Relaxed structures: amorphous SiO2/HfO2 with an oxide layer of 50% Bi and 50% Ti

Each slab has the added oxide between SiO2 below and HfO2 above. Learned potentials melted, quenched and relaxed it. DFT then relaxed only its middle, for up to 12 steps.

A slab (Bi4Hf24O110Si24Ti4), relaxed in r2SCAN:
166
Lattice="10.5 0 0 0 10.5 0 0 0 29" pbc="T T F"
O 3.003 5.303 5.089
O 2.218 7.992 5.122
O 0.328 6.162 5.322
O 0.389 10.054 5.359
O 3.948 2.685 5.643
Si 1.937 6.441 5.627
O 3.007 0.001 5.652
O 8.006 0.011 5.78
O 9.13 8.247 5.848
Si 4.059 4.326 5.935
O 5.602 4.932 5.869
Si 1.809 9.397 5.884
O 8.254 5.712 6.087
Si 9.46 9.825 6.143
Si 9.542 6.713 6.2
Si 3.913 1.186 6.361
O 5.473 0.71 6.517
Si 6.841 5.403 6.866
Si 6.946 0.243 7.023
O 2.064 6.485 7.252
O 3.537 4.511 7.416
O 1.465 8.93 7.447
O 9.767 10.467 7.633
O 6.519 6.773 7.69
O 10.076 6.903 7.727
O 3.166 1.264 7.807
O 7.048 4.171 7.922
O 6.835 9.361 7.893
O 7.665 1.368 7.975
Si 1.074 7.456 8.088
Si 9.141 1.09 8.649
Si 6.793 7.977 8.749
O 10.055 2.446 8.885
Si 3.386 4.265 8.977
O 3.702 9.552 9.175
Si 3.083 0.551 9.258
O 1.963 3.528 9.262
O 4.779 3.503 9.308
Si 6.353 3.874 9.364
O 1.362 7.386 9.653
O 8.079 7.792 9.726
O 3.357 5.647 9.806
O 5.565 7.911 9.783
O 1.561 0.39 9.855
Si 0.517 3.246 9.951
O 8.896 0.354 10.05
O 7.128 2.706 10.198
O 6.455 5.209 10.274
O 3.884 1.344 10.413
Si 4.423 8.805 10.421
O 10.314 4.591 10.543
Si 2.449 6.679 10.631
O 3.392 7.842 11.243
O 0.814 2.395 11.306
Si 8.332 7.663 11.334
Si 1.265 0.844 11.396
O 4.995 9.85 11.49
Si 8.927 0.122 11.631
O 9.764 6.962 11.571
Si 6.965 2.494 11.801
Si 0.063 5.582 11.832
O 1.657 5.96 11.841
Si 6.423 5.378 11.886
Si 4.319 0.788 11.952
O 8.314 9.167 11.978
O 10.499 0.084 12.059
O 7.261 6.745 12.14
O 5.502 1.956 12.184
O 2.577 0.606 12.348
O 8.078 1.374 12.317
O 7.107 3.984 12.482
O 4.938 5.579 12.493
O 10.178 4.952 13.278
O 4.503 0.422 13.655
Ti 4.365 6.523 13.989
O 3.358 8.092 14.594
O 0.689 7.276 14.744
Bi 2.903 10.159 14.748
O 10.184 10.297 14.787
O 5.859 6.558 14.878
O 8.777 7.2 14.851
O 6.761 9.348 14.916
Ti 9.964 5.658 14.981
Bi 6.153 0.759 15.077
O 3.382 5.6 15.138
Ti 10.034 8.632 15.432
Bi 9.97 1.677 15.75
Hf 7.095 7.694 15.908
O 8.702 4.773 15.962
Hf 2.224 6.973 16.076
O 0.871 5.252 16.209
O 4.497 10.472 16.15
O 8.296 0.965 16.633
O 0.994 8.825 16.673
O 8.768 8.687 16.799
O 0.394 1.155 17.569
O 6.793 6.313 17.571
O 3.307 8.293 17.566
O 6.335 8.738 17.694
O 2.655 3.373 17.826
Bi 4.552 4.542 17.864
Hf 8.287 4.946 17.947
O 2.705 5.936 17.866
O 6.188 0.725 17.987
O 2.809 0.422 18.085
O 9.955 6.292 18.109
Hf 7.972 10.04 18.101
Ti 1.213 9.88 18.235
Hf 4.583 9.865 18.185
O 9.743 3.518 18.26
Hf 1.048 4.673 18.314
O 6.902 3.562 18.397
O 9.918 9.692 18.788
Hf 10.131 1.865 19.4
Hf 2.831 2.018 19.41
Hf 3.023 7.261 19.405
Hf 6.424 7.295 19.382
Hf 6.265 2.03 19.477
O 4.559 3.159 19.504
Hf 9.884 7.652 19.54
O 1.353 8.454 19.491
O 8.184 1.043 19.742
O 4.718 5.893 19.692
O 4.705 8.456 19.716
O 8 8.538 19.662
O 1.153 3.171 19.805
O 4.602 0.676 19.922
O 1.261 5.923 19.935
O 8.083 5.921 19.881
O 1.204 0.646 19.956
O 2.923 7.086 21.545
O 6.427 7.089 21.544
O 9.93 7.086 21.542
O 2.923 1.838 21.561
O 6.42 1.839 21.558
O 9.921 1.84 21.558
O 2.926 4.556 21.744
O 6.425 4.559 21.737
O 9.925 4.559 21.742
O 2.924 9.811 21.749
O 9.926 9.812 21.746
O 6.423 9.813 21.753
Hf 1.175 0.427 22.041
Hf 4.674 0.428 22.045
Hf 8.175 0.428 22.042
Hf 1.176 5.673 22.025
Hf 4.675 5.675 22.023
Hf 8.175 5.677 22.023
Hf 2.925 3.091 23.143
Hf 6.424 3.095 23.138
Hf 9.923 3.092 23.14
Hf 2.924 8.335 23.133
Hf 6.425 8.337 23.134
Hf 9.927 8.335 23.13
O 1.17 1.793 23.515
O 4.676 1.796 23.518
O 8.172 1.798 23.514
O 1.175 7.037 23.501
O 4.678 7.043 23.496
O 8.177 7.044 23.496
O 1.175 4.236 23.558
O 4.676 4.24 23.559
O 8.172 4.242 23.557
O 1.175 9.48 23.562
O 4.671 9.483 23.568
O 8.178 9.484 23.563

A slab (Bi4Hf24O110Si24Ti4), relaxed in r2SCAN:
166
Lattice="10.5 0 0 0 10.5 0 0 0 29" pbc="T T F"
O 2.867 2.865 5.231
O 5.545 3.432 5.197
O 0.218 3.483 5.192
O 0.972 0.906 5.329
O 7.656 1.917 5.266
O 0.403 8.743 5.386
O 8.999 10.304 5.386
O 10.279 6.094 5.503
O 8.203 4.44 5.602
Si 1.363 2.436 5.719
Si 7.058 3.302 5.814
O 2.228 7.192 5.915
Si 0.024 10.211 5.907
Si 9.795 4.607 5.953
Si 7.805 0.562 6.131
Si 4.264 2.882 6.077
Si 0.621 7.326 6.126
O 6.435 10.212 6.127
O 4.045 9.175 6.376
O 4.459 1.349 6.605
Si 3.308 7.849 6.924
Si 5.028 10.358 6.909
O 4.31 6.599 7.214
O 1.403 2.57 7.341
O 4.238 3.925 7.334
O 6.815 3.069 7.385
O 0.079 10.281 7.545
O 10.083 4.404 7.564
O 8.265 0.832 7.676
O 2.075 5.135 7.746
O 0.199 7.421 7.71
Si 3.682 5.298 7.968
Si 1.043 3.939 8.141
O 2.537 8.238 8.313
O 5.268 10.115 8.488
Si 9.358 0.05 8.597
O 8.601 9.135 8.927
Si 6.704 3.203 9.013
Si 1.152 7.752 9.006
O 6.762 4.804 9.309
O 4 5.545 9.541
O 5.289 2.536 9.573
O 0.862 3.698 9.654
O 7.989 2.626 9.884
O 9.918 0.6 10.019
O 0.786 8.976 9.971
Si 5.201 9.64 10.026
O 1.269 6.509 10.065
O 4.566 8.154 10.162
O 7.928 7.004 10.283
Si 8.034 8.612 10.352
Si 7.202 5.609 10.646
Si 4.433 6.62 10.701
O 6.672 9.431 10.674
O 4.458 0.358 10.839
Si 4.302 1.998 10.785
O 2.661 2.309 10.836
Si 10.44 9.865 11.012
Si 1.319 3.247 11.096
Si 8.686 3.037 11.327
O 5.811 6.066 11.374
O 8.209 4.634 11.508
O 9.109 9.043 11.483
Si 1.712 6.213 11.619
O 10.312 2.855 11.654
O 3.262 6.681 11.809
O 1.763 4.576 11.901
O 4.9 2.759 12.091
O 0.733 10.293 12.31
O 8.03 2.126 12.482
O 0.752 6.809 12.74
Si 4.591 2.834 13.671
O 3.415 1.773 14.015
Ti 0.695 9.745 14.086
O 4.369 4.321 14.204
Ti 7.741 2.091 14.286
Bi 0.152 5.315 14.272
O 5.866 2.082 14.355
Bi 4.705 10.347 14.53
O 2.261 8.934 14.809
O 9.808 8.945 14.782
O 0.776 0.802 14.905
O 7.208 7.617 14.881
O 8.354 3.614 15.026
O 8.174 0.607 15.066
O 1.618 3.748 15.31
O 1.734 6.288 15.365
Bi 7.421 5.606 15.683
Hf 8.037 9.118 15.74
Hf 2.19 1.841 15.814
Hf 3.254 4.875 15.791
O 9.489 6.238 15.848
O 6.063 9.966 16.097
O 3.583 0.283 16.242
Ti 2.334 7.821 16.202
O 3.967 6.861 16.292
O 3.831 3.022 16.486
O 0.942 7.905 17.517
O 8.525 8.353 17.54
O 1.194 1.825 17.576
O 8.339 5.138 17.738
Hf 4.883 10.235 17.838
O 5.957 1.603 17.903
Bi 9.843 3.266 17.893
O 3.175 5.028 17.915
O 5.68 4.975 17.95
Hf 9.715 6.726 18.034
O 0.556 5.036 18.111
O 5.85 8.337 18.074
O 3.324 8.687 18.113
Hf 4.48 3.135 18.374
Hf 4.486 6.758 18.38
O 3.626 1.149 18.781
O 8.294 10.364 19.317
O 8.24 3.148 19.39
Ti 1.924 4.973 19.445
Hf 7.125 4.999 19.427
Hf 1.736 8.361 19.402
Hf 7.326 8.591 19.407
Hf 7.144 1.434 19.512
Hf 1.821 1.553 19.466
O 8.304 6.782 19.586
O 2.943 3.403 19.711
O 2.942 6.646 19.72
O 0.984 10.211 19.819
O 0.474 3.161 19.85
O 0.402 6.885 19.853
O 5.766 10.219 19.855
O 5.787 3.268 19.965
O 5.761 6.619 19.956
O 1.706 1.485 21.558
O 6.955 1.484 21.556
O 1.708 4.986 21.559
O 6.958 4.986 21.558
O 1.707 8.484 21.557
O 6.957 8.484 21.558
O 4.428 1.483 21.752
O 9.679 1.482 21.752
O 4.428 4.981 21.753
O 9.68 4.982 21.753
O 4.429 8.48 21.753
O 9.679 8.482 21.753
Hf 0.294 3.231 22.041
Hf 5.543 3.231 22.041
Hf 0.293 6.733 22.042
Hf 5.544 6.732 22.043
Hf 0.293 10.232 22.04
Hf 5.542 10.232 22.041
Hf 2.957 1.48 23.141
Hf 8.206 1.48 23.142
Hf 2.957 4.98 23.144
Hf 8.207 4.98 23.143
Hf 2.957 8.479 23.143
Hf 8.207 8.48 23.142
O 1.661 3.234 23.515
O 6.911 3.234 23.513
O 1.66 6.736 23.517
O 6.91 6.734 23.517
O 1.661 10.234 23.515
O 6.91 10.236 23.514
O 4.103 3.23 23.567
O 9.353 3.23 23.566
O 4.102 6.728 23.566
O 9.352 6.73 23.565
O 4.102 10.23 23.564
O 9.352 10.23 23.564

A slab (Bi4Hf24O110Si24Ti4), relaxed in r2SCAN:
166
Lattice="10.5 0 0 0 10.5 0 0 0 29" pbc="T T F"
O 1.528 5.65 5.112
O 10.086 7.745 5.211
O 2.357 2.89 5.313
O 7.409 8.107 5.299
O 4.692 8.739 5.252
O 2.846 0.21 5.36
O 0.362 1.265 5.387
O 3.949 4.829 5.736
O 2.122 8.178 5.731
Si 0.961 7.053 5.793
O 8.904 10.155 5.78
Si 1.901 1.433 5.875
Si 2.369 4.428 5.866
Si 8.849 8.543 5.932
O 8.444 2.309 6.012
O 6.804 4.389 6.025
Si 3.306 9.261 5.959
Si 5.981 8.136 6.063
Si 9.491 1.085 6.232
Si 5.364 5.053 6.506
O 5.612 6.641 6.546
Si 8.04 3.655 6.835
O 9.398 4.539 7.087
O 1.598 4.3 7.322
O 0.579 6.617 7.31
O 6.166 9.104 7.37
O 1.927 1.31 7.508
O 8.875 8.168 7.506
O 3.611 9.394 7.558
O 9.86 1.13 7.819
Si 0.256 5.11 7.825
O 5.057 4.369 7.937
O 7.438 3.297 8.313
Si 4.966 9.235 8.449
Si 0.757 1.27 8.624
Si 6.066 3.774 9.045
Si 8.774 7.919 9.114
O 0.369 5.127 9.407
O 4.916 7.89 9.378
O 5.008 10.492 9.431
O 1.22 10.483 9.504
O 0.596 2.515 9.646
O 8.394 6.427 9.629
O 5.197 2.582 9.671
O 10.254 8.266 9.665
O 7.762 8.971 9.87
O 6.526 4.777 10.213
O 7.202 1.032 10.338
Si 5.593 1.18 10.322
Si 0.165 3.885 10.426
Si 0.287 9.563 10.434
O 9.06 3.981 10.693
Si 8 5.244 10.721
O 9.585 0.074 10.848
O 3.654 6.045 10.915
Si 4.452 7.461 10.865
Si 8.012 10.241 10.857
O 3.472 8.626 11.428
O 1.098 4.063 11.723
O 4.99 1.149 11.819
O 0.951 9.085 11.793
O 5.733 7.402 11.904
O 7.918 5.643 12.277
O 7.579 10.024 12.405
Bi 2.769 5.248 12.617
Si 2.327 8.71 12.572
Bi 2.082 1.369 12.691
O 6.12 3.34 12.971
Si 5.169 2.055 13.189
O 2.117 7.258 13.29
O 3.656 2.496 13.541
Si 5.7 7.249 13.509
O 2.546 9.975 13.548
O 4.832 5.899 13.91
Ti 7.555 0.411 13.989
Bi 7.562 4.44 14.012
O 4.968 8.585 14.108
O 8.586 1.91 14.155
O 5.887 1.056 14.275
O 0.995 2.023 14.287
O 7.04 7.017 14.429
O 8.048 9.615 15.152
Ti 10.072 2.11 15.329
O 9.587 7.303 15.637
Si 4.491 8.662 15.663
Ti 4.561 5.518 15.81
Ti 7.97 7.972 15.813
Bi 1.231 7.159 15.909
O 9.913 3.806 16.039
O 6.195 4.656 16.049
O 3.754 7.239 15.986
O 3.1 4.612 16.086
O 3.399 9.711 16.155
O 9.996 0.643 16.336
O 5.875 8.675 16.559
O 1.082 8.584 17.561
O 1.111 5.928 17.739
O 8.256 8.53 17.696
O 8.098 3.246 17.887
O 4.725 5.799 17.872
O 8.189 5.797 17.892
O 8.066 0.524 18.007
O 4.668 3.238 17.955
O 1.222 3.369 17.986
Hf 9.849 4.356 17.995
Hf 9.926 10.011 18.02
O 4.74 0.32 18.066
O 1.263 0.582 18.066
Hf 6.448 4.392 18.145
Hf 2.849 9.91 18.066
Hf 2.953 4.362 18.191
Hf 6.507 9.806 18.199
O 3.102 8.211 19.16
Hf 8.256 7.112 19.37
Hf 1.112 7.158 19.38
O 6.327 8.21 19.41
Hf 4.689 1.839 19.475
Hf 8.145 1.922 19.478
Hf 1.184 1.975 19.506
Hf 4.699 6.966 19.498
O 9.965 8.31 19.527
O 9.888 3.042 19.619
O 6.411 2.995 19.722
O 9.916 0.511 19.838
O 2.962 2.994 19.753
O 2.906 5.728 19.842
O 9.993 5.78 19.818
O 2.966 0.465 19.926
O 6.435 5.702 19.87
O 6.446 0.458 19.956
O 1.186 1.626 21.556
O 4.687 1.624 21.558
O 8.189 1.627 21.557
O 1.189 6.874 21.555
O 4.688 6.874 21.553
O 8.188 6.877 21.555
O 1.192 4.348 21.752
O 4.69 4.348 21.753
O 8.19 4.349 21.751
O 1.194 9.599 21.753
O 4.69 9.598 21.753
O 8.19 9.6 21.752
Hf 2.943 0.213 22.043
Hf 6.44 0.213 22.042
Hf 9.942 0.213 22.04
Hf 2.941 5.463 22.04
Hf 6.44 5.463 22.039
Hf 9.941 5.463 22.038
Hf 1.19 2.876 23.141
Hf 4.69 2.878 23.142
Hf 8.191 2.878 23.141
Hf 1.191 8.126 23.14
Hf 4.69 8.125 23.14
Hf 8.189 8.127 23.14
O 2.938 1.585 23.512
O 6.44 1.585 23.512
O 9.941 1.581 23.513
O 2.942 6.834 23.509
O 6.438 6.833 23.51
O 9.939 6.831 23.51
O 2.941 4.026 23.57
O 6.441 4.025 23.567
O 9.94 4.022 23.563
O 2.941 9.275 23.572
O 6.44 9.274 23.568
O 9.941 9.271 23.563

A slab (Bi4Hf24O110Si24Ti4), relaxed in r2SCAN:
166
Lattice="10.5 0 0 0 10.5 0 0 0 29" pbc="T T F"
O 2.196 9.582 5.041
O 3.457 1.497 5.181
O 4.907 9.695 5.2
O 2.229 6.995 5.326
O 3.56 4.339 5.423
O 10.252 8.343 5.557
Si 3.481 10.419 5.612
Si 1.383 8.343 5.76
O 7.583 8.795 5.811
Si 3.714 2.834 6.11
Si 2.72 5.62 6.09
O 10.402 2.577 6.321
Si 6.082 9.27 6.276
O 9.355 0.16 6.396
O 1.267 4.969 6.411
Si 9.071 9.065 6.467
O 5.261 2.635 6.631
O 6.335 0.138 7.092
Si 0.986 3.529 7.085
O 5.471 8.047 7.14
Si 9.438 1.567 7.177
O 2.467 2.821 7.207
O 7.912 2.169 7.33
O 3.667 6.087 7.336
O 3.37 10.364 7.252
Si 6.341 1.71 7.447
O 1.453 8.596 7.366
Si 4.519 7.212 8.149
O 9.073 8.654 8.056
Si 2.511 9.425 8.27
O 0.241 3.894 8.458
O 10.253 1.353 8.571
O 9.43 6.233 8.797
O 3.45 8.221 8.86
O 5.861 1.81 8.97
O 5.394 6.488 9.308
Si 9.078 7.69 9.332
O 1.724 10.281 9.386
Si 10.251 5.017 9.479
Si 0.665 0.946 9.841
O 7.588 7.79 9.941
O 1.06 5.814 10.056
O 1.581 2.113 10.527
Si 5.596 2.114 10.525
O 9.259 4.301 10.557
Si 6.364 6.877 10.558
O 10.128 7.949 10.556
O 4.17 2.895 10.678
O 10.004 0.475 10.885
O 6.885 3.004 10.978
Si 0.855 7.02 11.133
O 7.025 5.572 11.252
O 5.478 0.756 11.37
Si 7.869 4.196 11.422
O 2.067 8.054 11.431
Si 2.764 2.749 11.474
O 5.686 7.878 11.621
Bi 6.807 9.68 11.83
O 2.335 4.238 11.968
Si 10.102 0.228 12.492
O 0.551 6.172 12.496
Si 2.158 9.039 12.731
O 1.138 10.294 12.661
O 2.962 1.901 12.832
O 3.584 9.787 12.941
O 8.305 3.905 12.963
O 9.157 9.514 12.997
Si 1.377 4.894 13.099
O 9.601 1.564 13.254
O 0.352 3.785 13.591
Si 3.567 0.725 13.763
Si 9.431 3.077 13.838
O 1.716 8.124 13.983
O 6.524 9.548 13.959
O 5.008 1.165 14.309
O 2.248 5.374 14.395
O 4.304 7.272 14.359
O 7.548 7.353 14.417
Ti 5.854 7.99 14.944
Hf 8.789 9.065 14.943
O 2.611 0.459 15.063
Ti 2.712 7.114 15.138
O 9.055 3.19 15.39
O 0.025 9.907 15.427
Ti 6.194 0.389 15.548
O 8.02 0.165 15.758
Bi 3.774 4.236 15.935
Bi 8.028 5.813 15.932
Ti 1.541 10.117 16.244
O 9.257 7.53 16.344
O 5.65 9.273 16.306
O 6.051 6.726 16.417
O 2.398 8.467 16.45
O 2.389 2.927 16.491
O 6.17 1.83 16.63
O 3.085 6.109 16.804
Bi 9.4 2.169 17.382
O 1.192 0.733 17.727
O 7.905 6.09 18.126
O 4.266 3.72 18.176
O 0.596 6.224 18.209
O 0.608 8.786 18.236
O 4.106 1.066 18.329
O 0.523 3.34 18.345
O 7.691 3.308 18.264
Hf 2.264 7.497 18.339
Hf 6.019 7.661 18.284
O 7.729 8.757 18.288
Hf 2.406 2.29 18.431
O 4.172 8.475 18.42
Hf 5.809 2.318 18.49
Hf 9.48 7.458 18.535
O 9.363 0.695 19.347
O 5.73 6.082 19.478
O 6.198 0.774 19.669
Hf 0.594 4.812 19.739
O 2.589 6.041 19.733
Hf 4.107 10.067 19.739
Hf 0.661 10.198 19.707
Hf 7.806 4.743 19.754
Hf 7.768 10.049 19.833
Hf 4.182 4.887 19.863
O 2.32 0.801 20.017
O 9.419 6.069 20.063
O 2.37 8.775 20.144
O 2.448 3.525 20.171
O 5.937 3.57 20.244
O 5.949 8.798 20.215
O 9.403 3.605 20.313
O 9.472 8.765 20.251
O 0.681 4.691 21.892
O 4.18 4.689 21.893
O 7.682 4.691 21.892
O 0.68 9.939 21.874
O 4.177 9.938 21.874
O 7.679 9.938 21.876
O 0.682 2.168 22.083
O 4.185 2.165 22.082
O 7.684 2.167 22.084
O 0.681 7.412 22.075
O 4.182 7.413 22.077
O 7.681 7.412 22.076
Hf 2.434 3.281 22.378
Hf 5.933 3.281 22.379
Hf 9.432 3.283 22.378
Hf 2.431 8.53 22.359
Hf 5.932 8.529 22.358
Hf 9.432 8.528 22.359
Hf 0.682 0.693 23.462
Hf 4.183 0.691 23.462
Hf 7.683 0.693 23.463
Hf 0.681 5.949 23.472
Hf 4.181 5.95 23.473
Hf 7.681 5.949 23.473
O 2.429 4.657 23.847
O 5.931 4.657 23.847
O 9.43 4.657 23.848
O 2.433 9.904 23.827
O 5.93 9.904 23.826
O 9.434 9.902 23.827
O 2.433 1.843 23.898
O 5.935 1.842 23.901
O 9.433 1.841 23.9
O 2.43 7.099 23.892
O 5.931 7.099 23.894
O 9.431 7.098 23.894

A slab (Bi4Hf24O110Si24Ti4), relaxed in r2SCAN:
166
Lattice="10.5 0 0 0 10.5 0 0 0 29" pbc="T T F"
O 2.8 1.732 5.053
O 3.78 4.45 5.146
O 2.109 9.531 5.286
O 5.702 6.305 5.401
O 2.849 6.98 5.478
Si 3.501 2.99 5.836
Si 4.111 5.93 5.797
O 8.087 7.658 5.872
Si 2.239 0.499 5.984
Si 1.842 8.138 6.127
O 0.204 7.961 6.184
O 4.866 2.257 6.326
O 8.111 5.045 6.274
Si 7.133 6.383 6.274
O 0.777 1.049 6.411
O 9.102 10.183 6.389
Si 9.228 8.556 6.641
O 8.94 2.442 6.699
Si 9.775 1.052 6.998
O 2.535 3.349 7.1
O 3.264 0.193 7.265
Si 8.142 3.76 7.299
O 4.159 5.885 7.421
O 6.579 3.515 7.577
O 2.259 8.384 7.696
Si 5.511 2.351 7.8
O 6.653 6.576 7.816
O 4.837 8.443 7.83
O 8.918 8.432 8.232
Si 3.508 9.333 8.159
Si 5.133 6.892 8.264
O 6.283 1.079 8.446
O 9.939 0.973 8.618
Si 2.794 3.078 8.669
O 8.663 4.085 8.81
O 4.367 2.756 8.869
O 1.915 1.827 9.209
O 2.228 4.441 9.362
Si 0.694 0.864 9.669
O 3.728 9.64 9.731
O 4.905 6.661 9.811
Si 8.592 8.613 9.816
O 1.153 9.811 9.768
Si 7.013 0.905 9.916
O 8.006 10.131 9.984
Si 7.785 3.881 10.181
O 1.837 7.059 10.202
O 6.23 4.407 10.296
O 7.752 2.272 10.377
Si 2.154 5.496 10.587
O 7.483 7.672 10.574
O 9.925 8.204 10.638
Si 1.04 8.453 10.719
Si 5.148 5.483 10.904
O 5.805 0.701 10.962
O 0.202 1.394 11.117
O 8.686 4.662 11.28
O 3.6 5.178 11.336
Ti 4.596 9.949 11.317
O 0.906 5.092 11.561
Si 6.729 7.544 12.021
O 5.913 6.156 12.135
Si 9.989 4.708 12.221
O 5.659 8.736 12.17
O 1.542 8.756 12.194
O 3.574 0.241 12.52
Si 0.531 1.914 12.603
O 2.089 2.322 12.821
O 10.138 3.251 12.904
O 7.727 7.483 13.317
O 9.702 5.754 13.44
Si 3.345 1.495 13.499
O 0.044 0.883 13.728
O 4.638 2.402 13.866
Si 8.3 6.213 14.194
Bi 1.461 7.717 14.152
O 7.288 4.978 14.33
O 3.19 8.671 14.847
O 2.979 1.051 15.025
Bi 7.687 3.121 15.265
O 0.406 9.092 15.308
Ti 0.114 0.344 15.46
Bi 1.075 4.174 15.641
O 8.692 6.82 15.646
Ti 4.13 2.421 15.74
O 3.151 3.858 15.693
O 1.613 6.223 16.042
O 8.902 0.642 16.108
Bi 7.17 8.939 16.06
O 5.445 7.662 16.265
O 5.932 2.593 16.441
Ti 4.004 8.991 16.353
O 5.327 10.327 16.379
O 9.033 4.196 16.519
O 0.947 1.581 16.55
Hf 8.798 5.97 17.524
O 0.958 4.42 17.741
O 3.731 2.027 17.755
O 3.544 7.64 17.763
O 7.455 7.568 17.826
O 3.131 10.019 17.772
O 6.902 5.087 17.872
O 3.784 5.148 18.017
Hf 5.357 6.477 18.045
O 7.258 10.106 17.973
Hf 1.944 6.309 18.079
O 0.168 9.967 18.053
Hf 9.047 0.764 18.166
Hf 5.695 1.163 18.16
O 10.461 6.958 18.19
Hf 1.841 1.063 18.322
O 7.554 2.146 18.52
O 10.355 2.001 18.944
Hf 3.727 3.742 19.456
Hf 0.369 3.781 19.544
Hf 7.047 3.881 19.486
O 5.395 7.838 19.523
Hf 3.55 8.985 19.494
O 5.398 2.638 19.596
O 8.976 4.725 19.644
O 1.91 7.771 19.649
Hf 0.052 8.617 19.566
Hf 7.259 8.792 19.587
O 2.106 2.583 19.684
O 5.313 10.407 19.802
O 1.949 5.136 19.96
O 5.44 5.158 19.979
O 8.827 7.7 20.023
O 8.859 10.272 19.971
O 1.986 10.357 20.013
O 0.171 3.957 21.617
O 3.671 3.956 21.614
O 7.171 3.955 21.616
O 0.17 9.207 21.614
O 3.672 9.204 21.615
O 7.171 9.205 21.615
O 0.171 1.233 21.811
O 3.671 1.232 21.81
O 7.172 1.233 21.812
O 0.172 6.484 21.808
O 3.671 6.483 21.812
O 7.173 6.482 21.812
Hf 1.92 0.12 22.096
Hf 5.421 0.119 22.099
Hf 8.92 0.121 22.099
Hf 1.921 5.37 22.099
Hf 5.421 5.37 22.099
Hf 8.922 5.37 22.099
Hf 0.172 2.706 23.2
Hf 3.672 2.706 23.198
Hf 7.171 2.707 23.2
Hf 0.172 7.955 23.197
Hf 3.672 7.956 23.199
Hf 7.173 7.955 23.199
O 1.921 1.559 23.622
O 5.421 1.56 23.623
O 8.922 1.561 23.624
O 1.924 4 23.572
O 5.417 4.001 23.572
O 8.918 4.002 23.574
O 1.92 6.81 23.624
O 5.422 6.81 23.624
O 8.924 6.809 23.624
O 5.421 9.25 23.572
O 1.92 9.251 23.57
O 8.92 9.25 23.572
